Relaxed structures from a DFT study of I on S's site in free-standing monolayer 2H-WS2

They can include metastable forms and reference structures, such as a clean host or a free molecule. Learned potentials proposed many of the starting structures, and made any amorphous part.

A slab (IS71W36, charge +2, net moment 1 μB), relaxed in r2SCAN+rVV10:
108
Lattice="19.0199 0 0 -9.5099 16.4717 0 0 0 19" pbc="T T F"
S 9.51 1.83 7.637
S 7.921 4.574 7.635
S 11.099 4.574 7.635
S 6.337 7.316 7.636
S 9.509 7.32 7.628
S 12.682 7.317 7.636
S -4.757 10.065 7.637
S -1.585 10.056 7.644
S 1.585 10.056 7.644
S 4.756 10.065 7.637
S 7.926 10.069 7.636
S 11.093 10.069 7.636
S -3.178 12.815 7.644
S 0 12.811 7.639
S 3.179 12.816 7.644
S -1.593 15.561 7.644
S 1.594 15.56 7.644
S 3.143 1.843 7.722
S 6.328 1.831 7.656
S 12.691 1.831 7.655
S 15.877 1.842 7.722
S -1.583 4.546 7.721
S 1.582 4.545 7.722
S 4.745 4.569 7.664
S 14.273 4.57 7.664
S -3.166 7.31 7.655
S 0 7.291 7.675
S 3.166 7.31 7.656
S -6.347 12.82 7.656
S 6.348 12.819 7.656
S 9.51 12.82 7.665
S -7.949 15.573 7.722
S -4.781 15.571 7.676
S 4.78 15.57 7.676
S 7.951 15.573 7.722
S 0 1.83 7.856
W 6.34 0.001 9.218
W 9.511 0.001 9.199
W 12.679 0.002 9.217
W 7.928 2.748 9.201
W 11.091 2.746 9.201
W 4.771 2.751 9.242
W 14.249 2.751 9.241
W 3.183 5.501 9.241
W 6.345 5.492 9.205
W 9.51 5.491 9.191
W 12.673 5.494 9.205
W 15.835 5.501 9.241
W -1.588 8.236 9.217
W 1.587 8.234 9.218
W 4.76 8.236 9.201
W 7.926 8.235 9.192
W 11.092 8.233 9.192
W 14.261 8.237 9.201
W -3.173 10.979 9.2
W 0.001 10.979 9.2
W 3.171 10.981 9.2
W 6.34 10.975 9.202
W 9.51 10.973 9.206
W 12.679 10.977 9.202
W -4.756 13.724 9.218
W -1.586 13.727 9.2
W 1.585 13.725 9.2
W 4.757 13.724 9.218
W 7.923 13.709 9.242
W 11.097 13.708 9.242
W 3.167 0.001 9.274
W 15.852 0 9.273
W 1.627 2.77 9.335
W 17.392 2.77 9.335
W 0 5.488 9.273
W 9.511 16.422 9.336
S 3.246 1.829 10.843
S 6.368 1.83 10.781
S 9.51 1.83 10.76
S 12.652 1.83 10.781
S 15.774 1.828 10.842
S -1.622 4.642 10.842
S 1.621 4.642 10.843
S 4.783 4.591 10.793
S 7.934 4.579 10.76
S 11.085 4.579 10.76
S 14.236 4.591 10.792
S -3.185 7.344 10.781
S 0 7.346 10.796
S 3.184 7.345 10.781
S 6.349 7.325 10.76
S 9.509 7.319 10.752
S 12.671 7.326 10.76
S -4.757 10.064 10.761
S -1.586 10.074 10.765
S 1.586 10.073 10.765
S 4.756 10.065 10.761
S 7.924 10.054 10.76
S 11.096 10.054 10.76
S -6.326 12.786 10.781
S -3.164 12.805 10.765
S 0 12.811 10.758
S 3.164 12.806 10.765
S 6.326 12.786 10.781
S 9.51 12.777 10.793
S -7.885 15.49 10.843
S -4.733 15.543 10.796
S 4.733 15.543 10.796
S 7.886 15.491 10.843
S -1.577 15.553 10.765
S 1.578 15.553 10.764
I -0.001 1.831 11.372

A slab (IS71W36, charge +1), relaxed in r2SCAN+rVV10:
108
Lattice="19.0199 0 0 -9.5099 16.4717 0 0 0 19" pbc="T T F"
S 9.51 1.829 7.644
S 7.923 4.574 7.643
S 11.097 4.575 7.643
S 6.339 7.318 7.643
S 9.51 7.32 7.637
S 12.681 7.319 7.644
S -4.755 10.065 7.645
S -1.584 10.059 7.65
S 1.585 10.059 7.65
S 4.755 10.065 7.644
S 7.926 10.067 7.643
S 11.094 10.067 7.644
S -3.175 12.814 7.65
S 0 12.811 7.645
S 3.176 12.815 7.649
S -1.591 15.559 7.65
S 1.592 15.559 7.649
S 3.147 1.842 7.721
S 6.333 1.83 7.66
S 12.688 1.83 7.66
S 15.873 1.842 7.721
S -1.584 4.55 7.721
S 1.584 4.549 7.721
S 4.75 4.572 7.668
S 14.27 4.572 7.669
S -3.167 7.314 7.66
S 0 7.296 7.678
S 3.167 7.313 7.66
S -6.344 12.816 7.66
S 6.345 12.817 7.66
S 9.51 12.816 7.668
S -7.947 15.569 7.721
S -4.776 15.568 7.679
S 4.777 15.568 7.678
S 7.948 15.57 7.721
S 0 1.83 7.851
W 6.343 0 9.224
W 9.51 0 9.209
W 12.678 0 9.224
W 7.93 2.747 9.21
W 11.091 2.747 9.21
W 4.773 2.751 9.244
W 14.248 2.751 9.244
W 3.185 5.502 9.244
W 6.347 5.494 9.214
W 9.51 5.491 9.203
W 12.673 5.494 9.215
W 15.836 5.503 9.245
W -1.587 8.237 9.224
W 1.588 8.237 9.224
W 4.76 8.238 9.21
W 7.927 8.234 9.203
W 11.093 8.234 9.204
W 14.261 8.238 9.211
W -3.17 10.98 9.209
W 0 10.981 9.21
W 3.171 10.98 9.209
W 6.34 10.975 9.21
W 9.51 10.973 9.215
W 12.68 10.975 9.211
W -4.754 13.723 9.224
W -1.585 13.726 9.21
W 1.585 13.726 9.209
W 4.755 13.723 9.224
W 7.922 13.708 9.245
W 11.099 13.707 9.244
W 3.17 0 9.274
W 15.851 0 9.273
W 1.629 2.77 9.331
W 17.392 2.77 9.332
W 0 5.49 9.273
W 9.511 16.421 9.332
S 3.246 1.829 10.843
S 6.368 1.829 10.789
S 9.51 1.829 10.773
S 12.653 1.829 10.789
S 15.775 1.828 10.842
S -1.621 4.641 10.842
S 1.621 4.641 10.842
S 4.783 4.591 10.798
S 7.934 4.578 10.772
S 11.086 4.578 10.772
S 14.238 4.591 10.799
S -3.183 7.345 10.789
S 0.001 7.346 10.802
S 3.184 7.345 10.789
S 6.348 7.326 10.772
S 9.51 7.32 10.766
S 12.672 7.326 10.773
S -4.755 10.065 10.773
S -1.585 10.074 10.777
S 1.586 10.074 10.776
S 4.756 10.065 10.773
S 7.924 10.056 10.772
S 11.096 10.055 10.773
S -6.326 12.787 10.789
S -3.163 12.806 10.777
S 0 12.811 10.772
S 3.164 12.806 10.776
S 6.326 12.787 10.789
S 9.51 12.779 10.799
S -7.886 15.491 10.842
S -4.733 15.543 10.802
S 4.734 15.543 10.802
S 7.887 15.492 10.843
S -1.577 15.552 10.776
S 1.578 15.552 10.776
I 0.001 1.83 11.363

A slab (IS71W36, net moment 1 μB), relaxed in r2SCAN+rVV10:
108
Lattice="19.0199 0 0 -9.5099 16.4717 0 0 0 19" pbc="T T F"
S 3.181 1.821 7.583
S 6.346 1.824 7.569
S 9.515 1.827 7.569
S 12.69 1.828 7.591
S 1.582 4.588 7.584
S 4.757 4.576 7.567
S 7.93 4.575 7.561
S 11.102 4.574 7.572
S 14.274 4.569 7.601
S -3.165 7.311 7.593
S -0.006 7.301 7.599
S 3.168 7.328 7.568
S 6.342 7.325 7.561
S 9.514 7.322 7.565
S 12.684 7.318 7.576
S -4.754 10.066 7.579
S -1.586 10.061 7.581
S 1.582 10.064 7.575
S 4.755 10.072 7.569
S 7.927 10.072 7.572
S 11.096 10.07 7.576
S -6.346 12.82 7.593
S -3.174 12.812 7.581
S 0 12.811 7.576
S 3.175 12.817 7.58
S 6.343 12.82 7.591
S 9.509 12.822 7.601
S -4.774 15.561 7.598
S -1.587 15.554 7.575
S 1.593 15.557 7.58
S 4.776 15.568 7.611
S 15.877 1.838 7.656
S -1.587 4.538 7.651
S -7.958 15.573 7.651
S 7.946 15.576 7.656
S -0.014 1.821 7.758
W 6.344 0 9.141
W 9.51 -0.001 9.136
W 4.772 2.746 9.135
W 7.929 2.746 9.128
W 11.091 2.745 9.139
W 1.653 2.782 9.138
W 3.18 5.504 9.135
W 6.347 5.494 9.123
W 9.511 5.491 9.127
W 12.676 5.492 9.145
W -4.757 8.237 9.143
W 1.588 8.238 9.141
W 4.758 8.239 9.128
W 7.926 8.236 9.127
W 11.095 8.235 9.134
W -6.339 10.978 9.143
W -3.169 10.981 9.143
W 0 10.981 9.139
W 3.169 10.981 9.136
W 6.338 10.977 9.139
W 9.51 10.976 9.145
W -1.585 13.726 9.139
W 1.584 13.725 9.14
W 3.167 0.008 9.181
W 12.676 -0.002 9.156
W 14.25 2.746 9.175
W 0.006 5.483 9.181
W 15.841 5.498 9.175
W -1.585 8.238 9.153
W -4.753 13.725 9.153
W 4.752 13.723 9.156
W 7.919 13.712 9.175
W 11.097 13.714 9.175
W 6.337 16.47 9.211
W 17.397 2.75 9.275
W 9.496 16.436 9.276
S 6.354 1.834 10.699
S 9.505 1.831 10.697
S 12.651 1.828 10.719
S 3.207 1.851 10.723
S 1.622 4.595 10.722
S 4.771 4.584 10.69
S 7.927 4.578 10.689
S 11.084 4.578 10.699
S 14.242 4.588 10.729
S -3.178 7.341 10.719
S 0.008 7.333 10.717
S 3.181 7.33 10.699
S 6.344 7.32 10.688
S 9.508 7.319 10.692
S 12.673 7.325 10.703
S -4.754 10.066 10.705
S -1.583 10.072 10.708
S 1.587 10.068 10.701
S 4.753 10.06 10.697
S 7.922 10.055 10.699
S 11.095 10.058 10.703
S -6.326 12.794 10.719
S -3.163 12.809 10.708
S -0.001 12.81 10.702
S 3.161 12.803 10.706
S 6.324 12.787 10.719
S 9.51 12.785 10.729
S 4.729 15.541 10.736
S -4.74 15.556 10.717
S -1.582 15.556 10.701
S 1.574 15.552 10.706
S 15.772 1.825 10.779
S -1.609 4.635 10.766
S -7.884 15.506 10.766
S 7.882 15.491 10.779
I -0.092 1.777 11.439

A slab (IS71W36, charge +1), relaxed in HSE06:
108
Lattice="18.9535 0 0 -9.4768 16.4142 0 0 0 19" pbc="T T F"
S 9.477 7.295 7.649
S 3.136 1.836 7.731
S 6.311 1.825 7.671
S 9.477 1.823 7.655
S 12.643 1.824 7.671
S 15.818 1.836 7.731
S -1.578 4.534 7.731
S 1.579 4.533 7.731
S 4.733 4.556 7.679
S 7.895 4.559 7.655
S 11.058 4.559 7.655
S 14.221 4.556 7.679
S -3.156 7.289 7.671
S 0 7.272 7.689
S 3.156 7.289 7.671
S 6.317 7.293 7.655
S 12.637 7.293 7.654
S -4.738 10.031 7.655
S -1.578 10.025 7.66
S 1.579 10.025 7.661
S 4.738 10.031 7.656
S 7.898 10.033 7.655
S 11.056 10.033 7.654
S -6.322 12.772 7.671
S -3.164 12.771 7.66
S 0 12.767 7.656
S 3.164 12.77 7.661
S 6.322 12.772 7.671
S 9.477 12.773 7.679
S -7.92 15.516 7.731
S -4.759 15.514 7.689
S -1.585 15.505 7.661
S 1.586 15.505 7.661
S 4.759 15.514 7.689
S 7.92 15.516 7.732
S 0 1.824 7.854
W 6.321 0.001 9.23
W 9.477 0 9.216
W 12.633 0 9.23
W 7.902 2.738 9.217
W 11.052 2.737 9.217
W 6.324 5.475 9.221
W 9.477 5.473 9.21
W 12.63 5.475 9.221
W 15.782 5.484 9.25
W -1.581 8.209 9.23
W 1.582 8.209 9.23
W 4.743 8.21 9.217
W 7.899 8.206 9.21
W 11.055 8.206 9.21
W 14.211 8.21 9.217
W -3.159 10.943 9.215
W 0 10.943 9.216
W 3.159 10.943 9.216
W 6.318 10.938 9.217
W 9.477 10.935 9.221
W 12.636 10.938 9.217
W -4.738 13.676 9.23
W -1.579 13.678 9.216
W 1.58 13.678 9.216
W 4.738 13.676 9.231
W 3.159 0 9.28
W 15.795 0 9.279
W 4.755 2.741 9.25
W 14.198 2.741 9.25
W 1.621 2.76 9.336
W 17.332 2.76 9.336
W 0 5.471 9.279
W 3.172 5.484 9.25
W 7.894 13.661 9.251
W 11.06 13.661 9.25
W 9.477 16.366 9.336
S 3.234 1.822 10.844
S 6.345 1.823 10.791
S 9.477 1.823 10.775
S 12.609 1.823 10.79
S 15.72 1.822 10.843
S -1.615 4.626 10.843
S 1.615 4.626 10.844
S 4.765 4.575 10.8
S 7.906 4.563 10.774
S 11.048 4.563 10.774
S 14.189 4.575 10.799
S -3.172 7.319 10.79
S 0 7.321 10.803
S 3.172 7.319 10.791
S 6.326 7.301 10.774
S 9.477 7.295 10.768
S 12.628 7.301 10.774
S -4.738 10.031 10.774
S -1.58 10.039 10.778
S 1.58 10.039 10.778
S 4.738 10.031 10.775
S 7.896 10.021 10.774
S 11.058 10.021 10.774
S -6.303 12.743 10.79
S 6.304 12.743 10.791
S 9.477 12.736 10.8
S -3.152 12.762 10.778
S 0 12.767 10.774
S 3.152 12.762 10.779
S -7.858 15.439 10.844
S 7.858 15.439 10.844
S -4.716 15.489 10.803
S -1.572 15.498 10.778
S 1.572 15.498 10.778
S 4.716 15.489 10.803
I 0 1.824 11.351

A slab (IS71W36, net moment 1 μB), relaxed in HSE06:
108
Lattice="18.9535 0 0 -9.4768 16.4142 0 0 0 19" pbc="T T F"
S 3.173 1.808 7.582
S 6.325 1.817 7.57
S 9.483 1.82 7.573
S 12.646 1.822 7.596
S 1.573 4.579 7.582
S 4.74 4.561 7.569
S 7.903 4.559 7.564
S 11.063 4.558 7.577
S 14.225 4.554 7.606
S -3.155 7.286 7.598
S -0.007 7.278 7.602
S 3.157 7.304 7.571
S 6.32 7.3 7.565
S 9.481 7.298 7.569
S 12.64 7.293 7.582
S -4.738 10.031 7.585
S -1.581 10.026 7.586
S 1.577 10.031 7.579
S 4.739 10.038 7.573
S 7.9 10.038 7.577
S 11.057 10.036 7.582
S -6.324 12.775 7.599
S -3.164 12.768 7.586
S 0 12.766 7.58
S 3.164 12.773 7.584
S 6.322 12.777 7.596
S 9.477 12.778 7.606
S -4.757 15.505 7.602
S -1.581 15.5 7.578
S 1.588 15.503 7.584
S 4.761 15.515 7.616
S 15.824 1.833 7.664
S -1.582 4.521 7.657
S -7.933 15.519 7.659
S 7.921 15.524 7.666
S -0.017 1.813 7.753
W 6.322 0 9.14
W 9.477 -0.001 9.135
W 4.755 2.735 9.13
W 7.902 2.736 9.126
W 11.052 2.736 9.138
W 1.646 2.773 9.125
W 3.167 5.486 9.131
W 6.324 5.475 9.121
W 9.477 5.472 9.127
W 12.632 5.473 9.145
W -4.74 8.209 9.144
W 1.582 8.21 9.14
W 4.741 8.211 9.127
W 7.898 8.207 9.127
W 11.056 8.207 9.134
W -6.317 10.94 9.145
W -3.158 10.943 9.143
W 0 10.943 9.139
W 3.158 10.943 9.135
W 6.316 10.939 9.139
W 9.476 10.938 9.146
W -1.579 13.678 9.139
W 1.579 13.678 9.14
W 3.157 0.004 9.18
W 12.632 -0.001 9.156
W 14.2 2.738 9.175
W 0.002 5.468 9.18
W 15.785 5.479 9.176
W -1.579 8.21 9.153
W -4.736 13.677 9.153
W 4.736 13.676 9.156
W 7.892 13.664 9.176
W 11.058 13.666 9.177
W 6.314 16.412 9.213
W 17.341 2.743 9.278
W 9.466 16.383 9.28
S 3.191 1.846 10.712
S 6.33 1.828 10.692
S 9.471 1.825 10.691
S 12.607 1.822 10.714
S 1.615 4.576 10.712
S 4.753 4.568 10.681
S 7.898 4.562 10.682
S 11.045 4.562 10.694
S 14.192 4.572 10.725
S -3.167 7.316 10.715
S 0.008 7.31 10.713
S 3.169 7.303 10.692
S 6.321 7.294 10.682
S 9.474 7.293 10.687
S 12.628 7.299 10.699
S -4.738 10.031 10.702
S -1.577 10.038 10.704
S 1.581 10.033 10.696
S 4.736 10.025 10.691
S 7.894 10.02 10.694
S 11.056 10.022 10.699
S -6.303 12.749 10.715
S 6.302 12.742 10.715
S 9.476 12.74 10.726
S -3.152 12.765 10.704
S 0 12.766 10.697
S 3.15 12.759 10.701
S -4.721 15.502 10.713
S -1.576 15.503 10.696
S 1.569 15.498 10.701
S 4.711 15.487 10.733
S 15.716 1.821 10.774
S -1.601 4.622 10.763
S 7.855 15.436 10.775
S -7.853 15.452 10.763
I -0.108 1.76 11.436

A slab (IS71W36, charge -1, net moment 2 μB), relaxed in r2SCAN+rVV10:
108
Lattice="19.0199 0 0 -9.5099 16.4717 0 0 0 19" pbc="T T F"
S 3.182 1.814 7.432
S 6.345 1.821 7.422
S 9.51 1.824 7.42
S 12.675 1.821 7.421
S 15.839 1.814 7.431
S -1.59 4.573 7.418
S 1.591 4.572 7.418
S 4.756 4.574 7.421
S 7.926 4.574 7.416
S 11.094 4.574 7.416
S 14.265 4.574 7.42
S -3.168 7.324 7.421
S 0.001 7.307 7.432
S 3.169 7.324 7.421
S 6.341 7.325 7.42
S 9.51 7.325 7.421
S 12.68 7.325 7.42
S -4.755 10.072 7.429
S -1.584 10.066 7.427
S 1.585 10.066 7.427
S 4.757 10.072 7.43
S 7.927 10.076 7.434
S 11.094 10.076 7.434
S -3.174 12.815 7.436
S 0.001 12.811 7.43
S 3.175 12.815 7.436
S -1.588 15.552 7.429
S 1.589 15.552 7.429
S -6.347 12.826 7.451
S 6.348 12.826 7.451
S 9.511 12.828 7.461
S -7.968 15.588 7.523
S -4.775 15.56 7.455
S 4.776 15.56 7.455
S 7.969 15.588 7.523
S 0.001 1.802 7.553
W 3.17 0.011 9.04
W 6.344 -0.001 8.996
W 12.677 -0.001 8.996
W 15.851 0.011 9.039
W 4.769 2.742 8.984
W 7.928 2.744 8.982
W 11.093 2.744 8.981
W 14.251 2.742 8.983
W 1.631 2.762 8.979
W 17.39 2.762 8.979
W -3.17 5.495 8.982
W 0 5.469 8.995
W 3.171 5.495 8.983
W 6.343 5.492 8.979
W 9.51 5.49 8.978
W 12.677 5.492 8.978
W -4.754 8.236 8.985
W -1.584 8.235 8.987
W 1.586 8.235 8.987
W 4.755 8.236 8.985
W 7.925 8.237 8.985
W 11.096 8.237 8.985
W -6.337 10.981 8.999
W -3.167 10.98 8.993
W 0.001 10.979 8.991
W 3.168 10.98 8.993
W 6.338 10.981 8.999
W 9.511 10.982 9.004
W -7.922 13.719 9.034
W -4.75 13.726 9.01
W -1.583 13.725 8.994
W 1.585 13.725 8.994
W 4.752 13.726 9.01
W 7.924 13.719 9.034
W 0.001 16.469 8.988
W 0.001 0.014 9.165
S 9.511 1.831 10.546
S 4.761 4.579 10.541
S 7.927 4.577 10.541
S 11.094 4.577 10.541
S 14.259 4.58 10.54
S -3.169 7.32 10.549
S 0 7.311 10.546
S 3.17 7.32 10.549
S 6.341 7.318 10.545
S 9.51 7.317 10.544
S 12.68 7.318 10.545
S 6.35 1.834 10.552
S 12.671 1.834 10.552
S 3.193 1.856 10.571
S 15.828 1.856 10.571
S -1.593 4.572 10.557
S 1.593 4.572 10.557
S -4.75 10.059 10.554
S -1.582 10.061 10.553
S 1.583 10.061 10.553
S 4.751 10.059 10.554
S 7.923 10.057 10.557
S 11.098 10.057 10.557
S -6.324 12.796 10.576
S -3.16 12.806 10.562
S 0.001 12.808 10.555
S 3.162 12.806 10.562
S 6.325 12.796 10.576
S 9.511 12.793 10.589
S -7.879 15.51 10.629
S 7.88 15.51 10.629
S -4.737 15.557 10.576
S -1.579 15.556 10.555
S 1.581 15.556 10.555
S 4.739 15.558 10.576
I 0 1.646 11.584

A slab (IS71W36, charge -1, net moment 2 μB), relaxed in HSE06:
108
Lattice="18.9535 0 0 -9.4768 16.4142 0 0 0 19" pbc="T T F"
S 3.172 1.803 7.437
S 6.323 1.814 7.427
S 9.477 1.818 7.426
S 12.63 1.814 7.427
S 15.782 1.803 7.437
S -1.584 4.564 7.42
S 1.584 4.564 7.42
S 4.739 4.559 7.426
S 7.898 4.558 7.421
S 11.055 4.558 7.421
S 14.215 4.559 7.426
S -3.158 7.301 7.426
S 0 7.286 7.437
S 3.158 7.301 7.426
S 6.318 7.301 7.425
S 9.477 7.3 7.426
S 12.636 7.301 7.425
S -4.739 10.038 7.436
S -1.579 10.033 7.434
S 1.579 10.033 7.434
S 4.74 10.038 7.436
S 7.899 10.041 7.44
S 11.055 10.041 7.44
S -3.164 12.771 7.443
S 0 12.767 7.437
S 3.164 12.771 7.443
S -1.583 15.499 7.436
S 1.583 15.499 7.436
S -6.325 12.781 7.458
S 6.326 12.781 7.458
S 9.477 12.783 7.468
S -7.942 15.533 7.532
S -4.759 15.506 7.462
S 4.759 15.506 7.462
S 7.942 15.533 7.532
S 0 1.794 7.554
W 3.159 0.006 9.043
W 6.321 -0.001 8.998
W 12.632 -0.001 8.998
W 15.795 0.006 9.043
W 4.753 2.733 8.983
W 7.9 2.734 8.982
W 11.053 2.734 8.982
W 14.201 2.733 8.983
W 1.625 2.758 8.974
W 17.328 2.758 8.974
W -3.159 5.478 8.982
W 0 5.457 8.995
W 3.159 5.478 8.982
W 6.321 5.473 8.979
W 9.477 5.472 8.979
W 12.633 5.473 8.979
W -4.738 8.208 8.986
W -1.58 8.208 8.989
W 1.58 8.208 8.989
W 4.738 8.208 8.986
W 7.897 8.208 8.986
W 11.057 8.208 8.986
W -6.316 10.943 9
W -3.157 10.943 8.995
W 0 10.943 8.993
W 3.157 10.943 8.995
W 6.316 10.943 9
W 9.477 10.943 9.006
W -4.735 13.679 9.012
W -1.578 13.678 8.996
W 1.579 13.678 8.996
W 4.735 13.679 9.012
W 7.896 13.67 9.037
W 11.058 13.671 9.037
W 0 16.412 8.989
W 0 0.01 9.168
S 6.327 1.829 10.548
S 9.477 1.826 10.542
S 12.627 1.829 10.548
S 4.744 4.564 10.535
S 7.899 4.561 10.537
S 11.055 4.561 10.537
S 14.21 4.564 10.535
S -3.159 7.295 10.545
S 0 7.289 10.543
S 3.159 7.295 10.545
S 6.318 7.292 10.541
S 9.477 7.292 10.541
S 12.636 7.292 10.541
S 3.179 1.852 10.564
S 15.775 1.852 10.564
S -1.586 4.559 10.552
S 1.586 4.558 10.552
S -4.734 10.025 10.551
S -1.577 10.027 10.55
S 1.578 10.027 10.55
S 4.734 10.025 10.551
S 7.895 10.022 10.554
S 11.059 10.022 10.554
S 9.477 12.747 10.587
S -6.302 12.751 10.573
S -3.15 12.762 10.56
S 0 12.764 10.553
S 3.15 12.762 10.56
S 6.303 12.751 10.573
S -7.85 15.454 10.627
S -4.72 15.503 10.574
S -1.574 15.503 10.552
S 1.574 15.503 10.552
S 4.72 15.503 10.574
S 7.851 15.454 10.627
I 0 1.625 11.58

A slab (IS71W36, charge -1), relaxed in HSE06:
108
Lattice="18.9535 0 0 -9.4768 16.4142 0 0 0 19" pbc="T T F"
S 3.162 1.804 7.383
S 6.321 1.815 7.372
S 9.477 1.82 7.372
S 12.633 1.815 7.372
S 15.792 1.804 7.382
S -1.587 4.561 7.351
S 1.587 4.561 7.351
S 4.738 4.559 7.37
S 7.898 4.558 7.368
S 11.056 4.558 7.368
S 14.216 4.559 7.369
S -3.159 7.3 7.369
S 0 7.292 7.372
S 3.159 7.3 7.369
S 6.318 7.3 7.371
S 9.477 7.3 7.373
S 12.636 7.3 7.371
S -4.74 10.038 7.38
S -1.58 10.036 7.375
S 1.58 10.036 7.375
S 4.74 10.038 7.38
S 7.899 10.04 7.386
S 11.055 10.04 7.387
S -6.327 12.782 7.405
S -3.166 12.773 7.388
S 0 12.77 7.381
S 3.166 12.773 7.388
S 6.327 12.782 7.405
S 9.477 12.782 7.414
S -4.763 15.508 7.408
S -1.584 15.501 7.382
S 1.585 15.501 7.381
S 4.763 15.508 7.408
S 0 1.781 7.473
S -7.95 15.538 7.487
S 7.951 15.537 7.487
W 6.318 0.001 8.943
W 9.477 0 8.935
W 12.635 0.001 8.943
W 4.748 2.736 8.925
W 7.898 2.734 8.928
W 11.056 2.735 8.928
W 14.206 2.736 8.925
W -1.591 2.768 8.905
W 1.592 2.768 8.905
W -3.154 5.475 8.924
W 0 5.457 8.924
W 3.155 5.475 8.924
W 6.318 5.474 8.924
W 9.477 5.471 8.926
W 12.635 5.474 8.924
W -4.736 8.208 8.931
W -1.58 8.208 8.927
W 1.58 8.208 8.927
W 4.737 8.208 8.93
W 7.897 8.207 8.933
W 11.057 8.207 8.933
W -6.315 10.942 8.946
W -3.157 10.944 8.938
W 0 10.944 8.934
W 3.157 10.944 8.938
W 6.316 10.942 8.946
W -1.579 13.679 8.941
W 1.579 13.679 8.941
W 3.154 0.006 8.99
W 15.8 0.006 8.99
W 9.477 10.942 8.953
W -4.736 13.68 8.958
W 4.736 13.68 8.958
W 7.898 13.668 8.984
W 11.056 13.668 8.985
W 0 0.028 9.128
S 6.321 1.831 10.493
S 9.477 1.827 10.488
S 12.633 1.831 10.493
S 3.159 1.862 10.496
S 15.795 1.862 10.496
S -1.567 4.554 10.491
S 1.568 4.554 10.491
S 4.739 4.563 10.479
S 7.897 4.561 10.483
S 11.057 4.561 10.483
S 14.215 4.563 10.479
S -3.155 7.292 10.486
S 0 7.286 10.479
S 3.155 7.292 10.486
S 6.316 7.292 10.487
S 9.477 7.291 10.487
S 12.638 7.292 10.487
S -4.733 10.024 10.496
S -1.576 10.026 10.491
S 1.577 10.026 10.491
S 4.733 10.024 10.495
S 7.894 10.021 10.501
S 11.06 10.021 10.501
S 9.477 12.745 10.535
S -6.302 12.751 10.52
S -3.15 12.763 10.504
S 0 12.764 10.496
S 3.15 12.763 10.504
S 6.303 12.751 10.519
S -4.722 15.505 10.521
S -1.575 15.504 10.497
S 1.576 15.504 10.497
S 4.722 15.505 10.52
S -7.849 15.453 10.575
S 7.849 15.453 10.575
I 0 1.544 11.649

A slab (IS71W36, charge +1), relaxed in HSE06:
108
Lattice="18.9535 0 0 -9.4768 16.4142 0 0 0 19" pbc="T T F"
S 9.476 7.294 7.649
S 3.135 1.836 7.731
S 6.31 1.824 7.671
S 9.476 1.823 7.655
S 12.642 1.824 7.671
S 15.816 1.836 7.731
S -1.58 4.532 7.731
S 1.578 4.532 7.731
S 4.732 4.556 7.679
S 7.894 4.558 7.654
S 11.057 4.558 7.654
S 14.219 4.556 7.679
S -3.157 7.288 7.671
S -0.001 7.27 7.689
S 3.155 7.288 7.671
S 6.316 7.293 7.654
S 12.636 7.293 7.654
S -4.739 10.03 7.655
S -1.58 10.024 7.66
S 1.578 10.024 7.66
S 4.737 10.03 7.655
S 7.897 10.032 7.654
S 11.054 10.032 7.654
S -6.323 12.771 7.671
S -3.165 12.77 7.66
S -0.001 12.766 7.656
S 3.163 12.77 7.66
S 6.321 12.771 7.671
S 9.476 12.772 7.679
S -7.921 15.515 7.731
S -4.761 15.514 7.689
S -1.587 15.504 7.66
S 1.584 15.504 7.66
S 4.758 15.514 7.689
S 7.919 15.515 7.731
S -0.001 1.823 7.855
W 6.319 0 9.23
W 9.476 -0.001 9.216
W 12.632 0 9.23
W 7.901 2.737 9.217
W 11.051 2.737 9.217
W 6.323 5.474 9.221
W 9.476 5.472 9.21
W 12.628 5.474 9.22
W -1.583 8.208 9.23
W 1.58 8.208 9.23
W 4.741 8.209 9.217
W 7.898 8.206 9.21
W 11.054 8.206 9.21
W 14.21 8.209 9.217
W -3.16 10.942 9.215
W -0.001 10.942 9.216
W 3.158 10.942 9.215
W 6.316 10.937 9.217
W 9.476 10.935 9.22
W 12.635 10.937 9.217
W -4.739 13.675 9.23
W -1.58 13.678 9.216
W 1.578 13.678 9.216
W 4.737 13.675 9.23
W 3.157 0 9.279
W 15.794 -0.001 9.279
W 4.755 2.74 9.25
W 14.197 2.74 9.25
W 1.621 2.759 9.337
W 17.33 2.759 9.336
W -0.001 5.47 9.279
W 3.171 5.483 9.25
W 15.78 5.483 9.25
W 7.892 13.66 9.25
W 11.059 13.66 9.25
W 9.476 16.364 9.336
S 3.233 1.821 10.844
S 6.344 1.822 10.791
S 9.476 1.823 10.775
S 12.607 1.822 10.791
S 15.718 1.821 10.844
S -1.616 4.625 10.844
S 1.614 4.625 10.844
S 4.764 4.574 10.8
S 7.905 4.562 10.774
S 11.046 4.562 10.774
S 14.187 4.574 10.799
S -3.173 7.319 10.79
S -0.001 7.32 10.803
S 3.171 7.319 10.791
S 6.324 7.3 10.774
S 9.476 7.294 10.768
S 12.627 7.3 10.774
S -4.739 10.03 10.775
S -1.581 10.038 10.778
S 1.579 10.038 10.778
S 4.737 10.03 10.775
S 7.895 10.021 10.774
S 11.057 10.021 10.774
S -6.304 12.742 10.79
S 6.302 12.742 10.791
S 9.476 12.735 10.799
S -3.153 12.761 10.778
S -0.001 12.766 10.773
S 3.151 12.761 10.778
S -7.859 15.437 10.844
S 7.857 15.438 10.844
S -4.717 15.489 10.803
S -1.573 15.498 10.778
S 1.571 15.498 10.778
S 4.715 15.488 10.803
I -0.001 1.823 11.351
